Relaxed point defects in Zr2TiC2 (C2/m)

Each is one defect in a periodic cell, named by the atoms that it adds and removes. Nearby atoms may have rearranged, and its site needn't be the most stable one. Unless it was free, the lattice is the bulk crystal's, which may come from another functional.

One interstitial Te atom (C32TeTi16Zr32), relaxed in r2SCAN with the lattice free:
81
Lattice="-10.461 0 -0.0216 -18.4512 -9.4142 -6.0865 18.4512 -9.4143 6.0864" pbc="T T T"
Zr -22.129 -9.376 -5.564
C -16.872 -9.395 -5.524
Zr -18.871 -9.36 -4.531
C -13.819 -9.393 -4.496
C -19.058 -7.025 -4.485
C -19 -11.756 -4.366
Ti -15.774 -9.373 -3.677
Ti -21.042 -7.016 -3.657
Ti -21.099 -11.756 -3.568
Ti -13.083 -14.125 -2.504
Ti -13.083 -9.387 -2.504
Ti -7.885 -7.003 -2.468
Ti -13.157 -4.838 -2.462
Ti -7.912 -11.756 -2.449
C -15.066 -14.126 -1.688
Zr -15.231 -11.756 -1.676
C -15.066 -9.386 -1.688
C -15.067 -4.715 -1.657
C -9.855 -11.756 -1.624
C -9.852 -7.026 -1.638
Zr -10.011 -14.132 -1.549
Zr -10.011 -9.38 -1.549
Zr -4.779 -7.051 -1.547
Zr -10.001 -4.69 -1.499
Zr -4.766 -2.342 -1.477
C -6.814 -11.756 -0.734
C -6.802 -16.48 -0.608
C -12.033 -14.117 -0.615
Zr -6.789 -14.144 -0.609
Zr -11.992 -11.756 -0.596
C -12.033 -9.395 -0.615
Zr -6.789 -9.368 -0.609
C -6.802 -7.032 -0.608
C -6.805 -2.342 -0.573
Zr -1.535 -16.462 -0.505
Zr -1.535 -7.05 -0.505
Zr -6.755 -4.69 -0.547
C -1.547 -4.722 -0.488
Zr -1.489 -2.342 -0.177
Zr -3.688 -14.109 0.425
C -3.657 -11.756 0.409
Zr -3.688 -9.403 0.425
Zr -8.909 -16.46 0.475
C -3.65 -16.448 0.538
C 1.58 -14.113 0.527
Zr -8.918 -11.756 0.451
C 1.58 -9.398 0.527
Zr -8.909 -7.052 0.475
C -3.65 -7.063 0.538
Zr -3.677 -4.721 0.523
Zr 1.583 -2.342 0.537
C 1.58 -4.702 0.562
C -3.64 -2.342 0.613
Zr -5.805 -11.756 1.159
Zr -5.691 -16.46 1.449
Zr -5.691 -7.052 1.449
Zr -0.441 -14.11 1.473
C 4.589 -14.145 1.54
Zr -0.441 -9.402 1.473
C 4.589 -9.367 1.54
Zr -5.677 -2.342 1.487
C -0.54 -11.756 1.551
C -0.607 -7.073 1.602
Zr -0.419 -4.738 1.556
C 4.633 -4.704 1.59
Ti -2.412 -11.756 2.301
Ti 2.659 -14.113 2.386
Ti 2.659 -9.399 2.386
Ti -2.59 -7.082 2.429
Ti 2.677 -4.725 2.409
Te 5.753 -11.756 3.46
Ti 10.584 -11.756 3.646
Ti 5.294 -9.259 3.624
Ti 10.566 -7.095 3.618
C 3.384 -9.383 4.429
C 8.599 -7.071 4.448
C 8.704 -11.756 4.489
Zr 13.672 -7.047 4.539
Zr 8.45 -9.407 4.588
Zr 11.696 -9.408 5.54
C 16.904 -9.375 5.598
